Relaxed structures: amorphous Ge15P10Se40Te35

A learned potential made each cell by melting and quenching, and DFT then relaxed it at 0 K.

A cell of the glass, with its volume free (Ge15P10Se40Te35), relaxed in r2SCAN+rVV10:
100
Lattice="14.8081 0 0 0 14.8081 0 0 0 14.8081" pbc="T T T"
Ge 0.965 4.587 0.245
Se 14.106 6.277 0.206
Te 11.552 8.953 0.89
Se 13.405 12.714 0.877
Te 9.016 4.699 1.232
P 12.755 4.733 1.31
Se 3.02 5.299 1.275
Se 14.346 3.077 1.458
Te 6.696 10.85 1.486
Te 2.784 1.462 1.644
Se 0.891 9.967 1.576
Te 6.023 0.105 1.815
Te 11.915 1.254 2.46
Te 6.722 3.836 2.472
Te 7.955 13.08 2.662
Te 3.347 13.691 2.727
Ge 14.385 11.59 2.752
Se 5.915 6.298 2.948
Ge 10.051 5.768 3.401
Se 9.54 0.964 3.474
Se 9.28 8.066 3.473
Te 12.6 5.527 3.708
Te 5.943 9.443 3.769
Te 12.616 10.095 4.008
P 2.416 1.947 4.081
Se 1.752 4.183 4.069
Te 3.511 10.755 4.192
Te 0.889 13.218 4.246
Se 4.625 2.108 4.718
Te 13.375 1.049 4.84
Te 2.911 7.175 5.265
Se 8.904 4.988 5.43
Te 5.474 6.101 5.442
P 10.288 8.555 5.447
Ge 10.179 0.436 5.749
Te 14.498 8.996 5.662
Se 11.468 13.199 5.725
Se 8.9 10.285 5.966
Se 11.652 2.215 6.327
P 1.952 4.512 6.347
Se 14.621 5.267 6.72
P 9.49 6.69 6.764
Te 3.785 10.966 6.887
Ge 4.014 1.825 6.982
Te 7.966 14.79 6.998
Se 1.689 2.262 7.132
Se 14.739 11.099 7.054
P 10.397 11.732 7.06
Se 4.226 14.3 7.432
Te 2.882 8.381 7.709
P 11.268 5.948 7.949
Se 7.734 7.107 8.065
Se 5.594 3.079 8.173
Se 9.031 12.907 8.393
Se 11.479 9.219 8.534
Se 0.609 14.228 8.579
Se 10.213 4.134 8.859
Ge 13.535 10.414 8.971
Ge 0.102 4.832 9.054
Se 14.048 2.635 9.252
Ge 2.903 14.295 9.38
Te 2.618 5.17 9.58
P 11.272 7.269 9.694
Te 6.392 10.276 9.741
Se 12.57 12.54 9.667
Se 10.988 0.816 9.956
Ge 11.909 2.992 10.193
Ge 8.937 7.436 10.165
Se 3.347 12.145 10.319
Ge 5.363 2.059 10.357
P 14.476 13.413 10.424
Se 0.209 9.556 10.65
Se 6.927 0.454 10.814
Se 3.069 1.386 10.75
Se 13.965 6.102 10.858
Se 8.532 9.674 10.958
Te 4.472 8.721 11.052
Ge 1.18 11.676 11.172
Se 5.501 4.158 11.46
Ge 1.34 5.647 11.814
Te 8.274 5.687 11.986
Ge 11.662 0.039 12.114
Se 14.173 0.045 12.082
Se 11.166 12.606 12.578
Te 12.149 3.771 12.662
Se 1.442 3.563 12.971
Te 2.029 7.635 13.239
Se 10.205 6.734 13.286
Te 12.948 9.324 13.271
Se 1.638 11.832 13.439
Te 7.467 12.524 13.485
Te 6.374 0.258 13.614
Te 4.863 9.506 13.708
Te 10.651 1.705 13.812
Te 5.999 3.747 14.023
P 3.988 5.711 14.023
Se 5.692 7.203 14.493
Te 9.101 8.776 14.497
Ge 14.524 10.943 14.54
Te 9.855 13.01 14.795

A cell of the glass, with its volume free (Ge15P10Se40Te35), relaxed in r2SCAN+rVV10:
100
Lattice="14.8558 0 0 0 14.8558 0 0 0 14.8558" pbc="T T T"
P 10.233 11.843 0.061
Te 9.04 2.078 0.28
Se 6.523 10.414 0.388
Se 6.543 4.839 0.479
Te 12.212 5.425 0.652
Se 11.986 13.215 0.691
P 8.764 4.525 0.77
Te 0.749 0.018 1.017
Te 13.842 10.433 1.091
Se 4.185 7.566 1.183
Se 5.419 13.775 1.179
Se 2.808 11.232 1.684
Te 1.624 4.203 1.946
Ge 5.146 11.55 1.977
Te 5.344 3.267 2.095
Se 9.733 10.978 2.141
Ge 13.872 4.25 2.272
Se 11.508 7.211 2.344
Ge 2.628 8.951 2.322
Te 0.124 8.308 2.385
Se 12.993 2.014 2.498
Ge 11.138 12.722 2.926
Se 9.046 4.152 3.009
Se 7.76 7.994 3.242
Te 9.847 0.038 3.492
Ge 9.527 6.404 3.502
Te 4.865 5.301 3.865
Se 5.95 11.236 4.199
Te 13.525 5.431 4.577
Se 3.194 8.54 4.605
Te 12.78 11.887 4.793
Ge 13.36 1.954 4.851
Se 14.517 14.734 4.966
Te 11.609 9.446 5.138
Se 2.288 12.499 5.055
Ge 3.848 10.716 5.246
Te 3.669 1.247 5.266
Se 0.186 3.543 5.448
Ge 8.245 8.377 5.539
Se 9.737 6.532 5.875
Se 9.363 10.406 5.989
Te 8.854 14.344 5.971
Te 6.147 4.481 6.126
Se 11.521 2.302 6.237
Se 6.295 8.401 6.914
Te 5.223 14.486 6.866
Te 3.817 3.365 7.062
Te 11.289 14.674 7.317
Te 1.53 6.456 7.414
Ge 2.353 12.398 7.465
Se 3.832 10.519 7.625
Te 14.708 14.844 7.55
Te 0.387 8.92 7.79
Se 0.054 12.412 8.208
Se 11.057 4.842 8.545
Se 11.362 12.1 8.618
Se 6.941 12.091 8.699
Se 3.469 14.133 8.671
Se 9.642 8.54 8.975
Te 7.972 2.645 9.073
Ge 7.299 8.11 9.067
Te 3.511 6.093 9.269
Te 13.033 8.522 9.394
Se 13.791 2.875 9.581
Te 8.018 14.246 9.603
P 13.036 5.005 9.703
Se 7.422 5.795 9.733
Ge 9.749 6.332 9.86
Te 5.491 2.199 9.956
P 11.867 1.827 10.272
Ge 10.034 12.749 10.394
Te 2.248 3.984 10.647
Se 5.893 9.064 10.765
Ge 6.863 11.235 10.911
P 12.859 14.815 10.891
Te 2.457 11.122 11.086
Se 1.748 8.712 11.331
Te 12.88 10.467 11.359
Te 1.379 1.047 11.676
Se 9.069 10.967 11.706
P 12.449 4.898 11.855
Se 10.77 6.375 12.04
Se 11.132 14.007 12.132
P 11.489 2.898 12.181
Se 5.639 12.829 12.242
Te 8.578 2.439 12.42
P 14.055 0.397 12.686
Te 5.802 2.047 12.725
Te 0.495 12.192 12.732
Se 4.334 6.135 12.893
Ge 2.236 4.983 13.071
P 1.758 8.53 13.604
Se 0.612 6.612 13.682
Se 12.863 1.99 13.76
P 3.926 8.125 13.817
Te 12.533 9.204 13.864
Te 2.334 14.007 13.928
Ge 6.702 12.621 14.373
Se 1.789 3.103 14.513
Se 8.816 13.651 14.526

A cell of the glass, with its volume free (Ge15P10Se40Te35), relaxed in r2SCAN+rVV10:
100
Lattice="14.7219 0 0 0 14.7219 0 0 0 14.7219" pbc="T T T"
Te 7.075 7.792 0.052
Te 4.916 9.607 0.103
Se 8.851 0.889 0.401
Ge 10.002 3.031 0.557
Te 0.932 11.44 0.701
Ge 3.504 2.667 0.89
Se 4.899 0.724 0.968
Te 0.182 4.721 1.005
Ge 6.884 1.989 1.12
Te 10.153 7.784 1.879
Se 6.667 12.601 2.016
Se 12.064 11.094 2.086
Se 6.018 6.816 2.166
Te 0.966 9.11 2.245
Te 2.62 12.982 2.268
P 2.16 5.468 2.392
Te 5.173 10.616 2.721
P 8.456 4.854 2.753
Se 14.051 2.91 2.854
P 1.107 0.13 3.048
Te 10.745 3.813 2.973
P 10.001 11.072 3.039
Se 3.121 3.499 3.105
Se 6.936 3.139 3.183
Se 12.309 7.229 3.165
Se 9.99 13.368 3.477
P 7.122 7.964 3.813
Ge 12.604 9.498 3.821
Ge 7.71 13.096 4.092
Te 14.141 13.493 4.266
Te 0.94 6.316 4.402
Se 0.103 10.02 4.499
Te 2.998 0.489 4.659
Ge 14.177 4.162 4.863
Te 8.353 5.975 4.947
Se 10.71 10.176 5.1
Se 6.855 0.288 5.162
Te 12.545 0.865 5.188
Te 5.172 8.274 5.327
Te 3.404 12.471 5.297
Se 12.027 4.388 5.774
Se 7.471 11.496 5.841
Te 4.88 5.568 6.088
Se 0.896 3.097 6.393
Te 11.099 13.593 6.532
Te 12.571 7.159 6.991
Ge 6.567 13.454 6.955
Te 4.817 2.396 7.158
Ge 13.896 1.731 7.581
Se 4.344 13.063 7.639
Se 14.545 11.003 7.714
Se 0.835 14.614 7.759
Te 3.034 6.575 7.858
Se 8.461 7.626 7.906
Te 12.311 9.752 8.066
Te 7.34 2.368 8.341
Te 14.079 5.714 8.836
Ge 14.166 13.094 8.854
P 3.067 2.273 8.971
Se 11.891 13.815 8.971
Te 7.654 14.443 9.099
Se 5.455 9.622 9.212
Te 7.173 5.937 9.301
Se 9.061 11.287 9.329
Ge 4.935 7.303 9.525
Ge 7.782 9.282 9.478
Te 10.827 2.474 9.642
Te 1.295 8.544 10.223
Se 3.776 0.642 10.413
P 3.787 3.843 10.381
Se 10.421 4.86 10.411
Se 0.29 12.478 11.02
Se 1.712 4.393 11.145
Se 13.964 1.588 11.25
Te 12.676 5.776 11.195
Se 12.205 9.967 11.223
Ge 9.894 10.458 11.428
Se 10.045 1.034 11.599
Se 8.532 8.466 11.582
Ge 2.21 6.653 11.788
P 4.193 2.285 11.944
Se 4.59 6.89 11.859
Se 3.757 11.93 11.893
Se 6.529 2.494 11.985
Ge 0.067 14.381 12.406
Te 2.139 9.972 12.522
P 5.645 10.873 12.487
Ge 12.134 1.239 12.729
Te 7 12.894 12.729
Te 9.5 11.818 13.622
Se 2.092 14.594 13.617
Te 12.329 10.294 13.817
P 6.594 3.468 14.018
Se 8.452 4.658 13.999
Te 0.901 7.149 13.956
Se 12.966 14.1 13.963
Se 12.031 3.205 14.061
Te 11.273 7.7 14.123
Se 4.658 4.523 14.422
Se 1.449 2.114 14.52

A cell of the glass, with its volume free (Ge15P10Se40Te35), relaxed in r2SCAN+rVV10:
100
Lattice="14.736 0 0 0 14.736 0 0 0 14.736" pbc="T T T"
Se 13.952 7.924 0.21
Ge 5.912 10.951 0.305
Te 4.168 7.274 0.397
Se 0.424 11.819 0.361
Se 11.137 13.265 0.389
Se 0.699 0.702 0.48
Se 8.208 11.605 0.475
Ge 10.47 0.753 0.594
Ge 8.321 6.026 0.781
Se 6.512 4.532 1.007
Se 0.651 4.431 1.108
Te 7.971 0.993 1.269
Se 7.727 8.292 1.375
Ge 2.704 1.39 1.626
Te 2.462 9.021 1.562
Se 11.987 2.007 1.938
Ge 13.771 0.438 2.189
Te 2.721 3.835 2.599
Te 10.106 5.584 2.632
Te 12.806 12.778 2.586
Te 4.493 10.669 2.669
Te 3.805 14.121 2.895
Te 12.658 8.854 2.988
Ge 6.785 4.297 3.365
P 7.924 7.92 3.61
Se 9.804 10.841 3.571
Se 9.023 3.495 3.733
P 1.102 6.645 4.105
Se 0.316 12.126 4.106
Se 14.699 1.326 4.197
Se 13.511 6.747 4.165
Se 5.161 2.889 4.253
Se 6.369 6.419 4.353
Te 6.379 9.815 4.487
Te 7.021 13.617 4.785
P 11.141 9.682 4.856
Te 9.741 13.151 5.317
Ge 0.72 14.056 5.302
Se 2.032 8.347 5.363
Te 3.281 14.554 5.572
Te 11.657 1.148 5.713
Te 7.26 1.497 5.817
Se 1.126 4.999 5.766
Se 10.243 7.807 5.878
P 12.029 11.006 6.389
P 11.86 4.65 6.49
Ge 2.368 6.616 6.952
Se 13.549 9.446 6.976
Se 4.612 5.918 7.206
Se 12.831 2.771 7.309
Te 9.428 4.697 7.31
Te 9.529 0.563 7.423
Se 8.21 11.011 7.518
Se 14.427 14.136 7.48
Ge 11.842 7.934 7.66
Se 12.831 5.859 8.195
Ge 10.502 10.949 8.277
Te 2.967 1.809 8.433
Te 0.784 12.043 8.43
Se 4.824 9.741 8.561
Te 6.536 13.643 8.786
Ge 4.425 7.43 9.024
Se 2.022 7.335 9.215
Ge 7.1 9.766 9.241
Se 10.746 8.915 9.512
Se 7.874 7.56 9.562
Te 11.23 12.914 9.83
Te 7.603 2.961 9.937
Te 5.114 1.024 10.006
Te 10.031 4.547 9.997
Te 2.917 12.804 10.045
Te 13.638 1.798 10.483
Se 5.933 6.753 10.733
Te 13.443 11.473 10.719
Te 1.582 2.426 10.798
Se 13.735 7.685 11.063
P 6.317 12.78 11.195
P 14.494 5.518 11.321
Se 7.53 10.825 11.333
Te 4.343 4.304 11.85
Te 1.343 9.859 12.13
Se 7.901 14.182 12.121
Se 6.748 3.28 12.329
Te 1.798 13.809 12.302
Te 12.739 0.054 12.475
Se 1.565 6.019 12.703
Se 12.827 4.836 12.782
Te 10.557 1.717 12.919
Se 12.085 10.587 12.924
Te 8.912 5.883 13.008
Ge 12.541 7.185 13.091
Se 10.328 8.032 13.099
Te 5.327 9.034 13.315
P 2.237 11.693 13.641
P 1.462 3.98 13.753
Ge 14.157 10.056 13.874
Se 3.989 1.632 14.329
P 3.645 3.89 14.269
Se 5.055 13.103 14.391
Ge 7.372 13.738 14.439

A cell of the glass, with its volume free (Ge15P10Se40Te35), relaxed in r2SCAN+rVV10:
100
Lattice="14.7578 0 0 0 14.7578 0 0 0 14.7578" pbc="T T T"
Te 7.002 14.263 0.061
Te 4.135 0.904 0.231
Te 2.518 4.92 0.451
Se 0.595 10.995 0.545
Ge 4.646 3.465 0.647
P 8.196 10.868 0.722
Se 3.547 8.458 0.82
Ge 2.834 10.73 0.92
Te 0.924 1.727 0.998
Ge 8.996 7.396 1.003
Ge 5.793 9.024 1.117
Se 10.029 9.615 1.076
Se 13.182 13.924 1.147
Te 10.148 2.572 1.158
P 0.705 14.05 1.623
Se 6.878 7.12 2.043
Te 0.028 8.79 2.121
Te 13.856 3.368 2.242
Te 7.364 1.014 2.416
Se 10.464 6.249 2.492
Te 6.252 11.099 2.628
Te 12.578 11.978 2.643
P 11.832 1.826 2.937
Te 5.308 3.693 3.175
Se 3.395 11.292 3.225
P 11.397 8.133 3.448
P 3.848 5.715 3.494
Se 14.175 6.517 3.552
Se 0.942 13.779 3.81
Te 9.955 14.274 3.834
Te 1.719 4.501 4.186
Te 2.66 1.914 4.337
Te 1.502 9.791 4.291
Se 11.409 3.345 4.644
Te 6.026 14.731 4.656
Se 12.112 13.232 4.788
P 9.154 3.021 4.925
Te 9.622 9.253 4.895
Se 8.438 5.205 5.027
P 12.448 6.854 4.963
Te 0.082 1.307 5.161
Ge 4.44 6.005 5.778
Te 8.306 14.137 6.142
Se 13.337 8.561 6.227
Se 6.325 7.323 6.387
Se 5.33 4.004 6.749
Te 14.538 3.969 6.665
Se 2.427 6.842 6.813
Te 4.302 11.951 6.81
Ge 11.189 9.263 6.947
P 7.267 5.288 7
Te 9.127 2.415 7.376
Se 0.219 13.066 7.416
Se 12.045 0.801 7.845
Se 11.396 11.388 7.956
Ge 12.648 3.089 8.153
Se 10.671 4.38 8.207
Se 4.099 9.861 8.236
Te 6.087 0.552 8.421
Te 3.607 14.102 8.37
P 2.573 5.303 8.494
Se 8.007 11.107 8.529
Se 10.262 7.757 8.598
Ge 13.645 11.566 8.769
Ge 13.955 14.617 8.891
Se 0.15 9.572 9.129
Se 4.231 6.445 9.603
Ge 6.034 10.24 9.565
Se 0.819 1.45 9.679
Te 0.469 6.098 9.684
Ge 9.013 9.363 9.838
Se 7.012 8.307 10.561
Se 13.11 13.111 10.552
Te 13.808 3.079 10.659
Se 7.662 4.639 10.796
Te 7.238 0.189 11.033
P 12.19 9.146 11.02
Te 8.913 2.373 11.115
Te 4.583 2.852 11.101
Se 5.541 11.968 11.14
Ge 0.703 10.295 11.338
Te 12.14 6.623 11.509
Se 1.503 12.538 11.491
Ge 3.849 5.311 11.632
Se 10.245 10.067 11.77
Te 12.211 1.252 11.984
Se 2.68 9.166 12.036
Ge 3.476 11.405 12.197
Te 1.399 5.484 12.438
Te 2.849 1.309 12.506
Se 13.501 9.943 12.707
Ge 7.137 5.328 13.037
Se 5.18 6.631 13.138
Se 9.128 6.515 13.555
Se 6.998 9.758 13.926
Te 11.924 3.642 14.035
Te 13.019 6.361 14.12
Se 6.81 3.388 14.328
Se 4.16 12.158 14.357
Se 9.165 12.727 14.729

A cell of the glass, with its volume free (Ge15P10Se40Te35), relaxed in r2SCAN+rVV10:
100
Lattice="14.8127 0 0 0 14.8127 0 0 0 14.8127" pbc="T T T"
Se 11.382 4.257 0.077
Se 12.787 8.614 0.468
Se 6.908 11.768 0.541
Se 8.926 1.449 0.629
Ge 11.278 1.905 0.579
P 8.216 9.874 0.746
Te 3.594 10.427 1.07
Te 1.881 3.616 1.225
P 5.209 3.942 1.272
Ge 7.583 6.575 1.732
Te 1.715 8.582 1.956
P 10.505 4.664 2.141
Se 9.927 6.877 2.087
Ge 14.129 9.627 2.147
Se 13.831 11.999 2.133
Se 6.347 0.105 2.409
Se 7.133 4.323 2.407
Te 12.83 1.051 2.533
Se 9.562 10.262 2.541
Te 1.836 0.065 2.609
Se 3.596 4.968 2.567
Ge 7.355 12.775 2.647
P 8.539 0.927 2.829
Te 3.618 12.842 2.869
Se 6.235 8.064 3.037
Se 9.515 13.639 3.03
Se 12.469 5.025 3.24
Se 13.209 8.5 4.041
Ge 7.829 9.56 4.026
Se 6.436 11.49 4.438
Te 4.452 1.492 4.498
Ge 14.202 12.384 4.477
Te 0.764 5.382 4.74
Te 11.198 1.421 4.765
Te 0.361 14.774 4.946
Se 1.215 11.017 5.139
Ge 11.827 3.919 5.241
Se 9.093 8.769 5.781
Ge 14.679 9.169 5.798
Te 12.009 11.93 5.83
Te 2.487 2.872 5.956
Te 6.004 4.998 5.965
Te 6.598 2.333 6.095
Se 9.831 4.868 6.112
Te 1.665 7.369 6.443
Se 5.111 8.741 6.402
Te 13.817 4.352 6.838
Se 8.386 14.221 6.941
Se 4.432 12.719 7.075
Te 8.522 11.756 7.553
Te 7.24 8.132 7.68
Te 13.146 10.185 7.678
Te 10.334 0.873 7.901
Te 3.812 10.285 7.939
Te 4.296 5.087 8.104
Se 0.689 12.646 8.106
Te 3.493 1.498 8.367
Ge 10.415 4.761 8.431
Ge 2.795 13.739 8.42
Se 11.122 7.029 8.676
Se 12.064 3.161 8.889
Te 0.93 2.303 9.098
Te 8.242 4.208 9.772
Ge 8.789 1.677 9.885
Se 6.713 0.357 9.96
P 0.077 6.632 9.965
Te 5.644 6.719 9.983
Se 14.296 13.337 10.038
Se 0.315 8.874 10.145
Ge 8.482 11.689 10.132
Te 3.065 8.1 10.255
Se 9.021 9.368 10.31
Se 3.28 13.312 10.75
Se 10.216 13.134 10.923
P 1.967 5.918 10.988
Ge 11.658 7.312 11.007
Se 13.449 5.88 11.61
Se 6.555 11.946 11.557
Ge 1.175 14.07 11.559
Te 12.177 9.822 11.68
Te 0.878 1.903 11.839
P 7.038 14.101 11.908
Se 9.392 1.547 12.214
Te 5.27 3.866 12.33
Se 9.95 6.541 12.497
Ge 8.866 8.644 12.567
P 9.14 14.154 12.66
Te 4.067 1.523 12.92
Se 1.934 6.763 13.119
Se 6.6 8.185 13.254
Se 14.021 9.146 13.294
Te 3.091 11.005 13.298
Se 12.301 1.018 13.397
Se 6.005 14.785 13.763
Se 9.803 10.289 13.997
Te 0.939 13.074 13.956
P 7.133 6.18 14.244
P 5.064 5.413 14.393
Te 0.331 5.288 14.456
Te 14.554 0.815 14.615
